Relaxed structures from a DFT study of O on S's site in free-standing monolayer MoS2 (2H) under 4% biaxial tension

They can include metastable forms and reference structures, such as a clean host or a free molecule. Learned potentials proposed many of the starting structures, and made any amorphous part.

A slab (Mo36OS71), relaxed in rev-vdW-DF2:
108
Lattice="19.7809 0 0 -9.8905 17.1308 0 0 0 19" pbc="T T F"
S 0.001 1.903 7.874
S 3.28 1.919 8.031
S 16.502 1.919 8.03
S -1.653 4.736 8.03
S 1.653 4.736 8.03
S 0 7.608 8.046
S -8.263 16.187 8.031
S -4.95 16.182 8.046
S 4.95 16.182 8.046
S 8.265 16.186 8.031
S 6.585 1.909 8.059
S 9.891 1.907 8.065
S 13.197 1.909 8.059
S 4.946 4.759 8.054
S 8.242 4.759 8.067
S 11.54 4.759 8.066
S 14.836 4.759 8.055
S -3.297 7.603 8.059
S 3.297 7.603 8.059
S 6.594 7.613 8.067
S 9.891 7.614 8.069
S 13.187 7.613 8.066
S -4.948 10.467 8.065
S -1.65 10.465 8.06
S 1.65 10.465 8.06
S 4.949 10.467 8.065
S 8.243 10.469 8.067
S 11.538 10.469 8.067
S -6.603 13.329 8.059
S -3.3 13.324 8.06
S 0 13.324 8.06
S 3.301 13.324 8.06
S 6.603 13.329 8.059
S 9.891 13.324 8.054
S -1.65 16.182 8.06
S 1.651 16.182 8.06
Mo 0 0.098 9.516
Mo -1.563 2.806 9.516
Mo 1.564 2.807 9.516
Mo 3.276 0.013 9.557
Mo 6.583 0.004 9.583
Mo 9.891 0.002 9.589
Mo 13.199 0.004 9.583
Mo 16.506 0.012 9.557
Mo 4.923 2.858 9.578
Mo 8.236 2.855 9.592
Mo 11.546 2.855 9.592
Mo 14.859 2.858 9.579
Mo 0 5.685 9.557
Mo 3.288 5.689 9.579
Mo 6.589 5.707 9.593
Mo 9.891 5.709 9.597
Mo 13.193 5.707 9.593
Mo 16.494 5.689 9.579
Mo -4.942 8.559 9.592
Mo -1.646 8.553 9.583
Mo 1.647 8.553 9.583
Mo 4.942 8.559 9.592
Mo 8.242 8.566 9.597
Mo 11.54 8.566 9.597
Mo -6.597 11.426 9.592
Mo -3.298 11.419 9.589
Mo 0 11.417 9.587
Mo 3.299 11.419 9.589
Mo 6.598 11.426 9.592
Mo 9.891 11.427 9.593
Mo -4.954 14.283 9.583
Mo -1.651 14.277 9.587
Mo 1.652 14.277 9.587
Mo 4.955 14.283 9.583
Mo 8.257 14.294 9.579
Mo 11.525 14.294 9.579
O -0.001 1.904 10.579
S 3.223 1.907 11.082
S 6.571 1.905 11.112
S 9.891 1.903 11.119
S 13.211 1.905 11.112
S 16.559 1.906 11.082
S -1.614 4.693 11.082
S 1.614 4.693 11.082
S 4.93 4.75 11.115
S 14.852 4.749 11.115
S 8.238 4.756 11.123
S 11.544 4.756 11.123
S -3.286 7.593 11.112
S 0 7.584 11.101
S 3.287 7.593 11.112
S 6.589 7.611 11.123
S 9.891 7.614 11.126
S 13.193 7.611 11.123
S -4.945 10.469 11.118
S -1.647 10.46 11.113
S 1.648 10.46 11.113
S 4.946 10.469 11.119
S 8.242 10.475 11.123
S 11.539 10.475 11.123
S -6.606 13.343 11.112
S -3.304 13.329 11.113
S 0 13.324 11.114
S 3.304 13.329 11.113
S 6.607 13.343 11.112
S 9.891 13.342 11.115
S -8.281 16.242 11.082
S -4.97 16.194 11.101
S -1.656 16.183 11.113
S 1.657 16.183 11.113
S 4.971 16.194 11.101
S 8.283 16.242 11.082
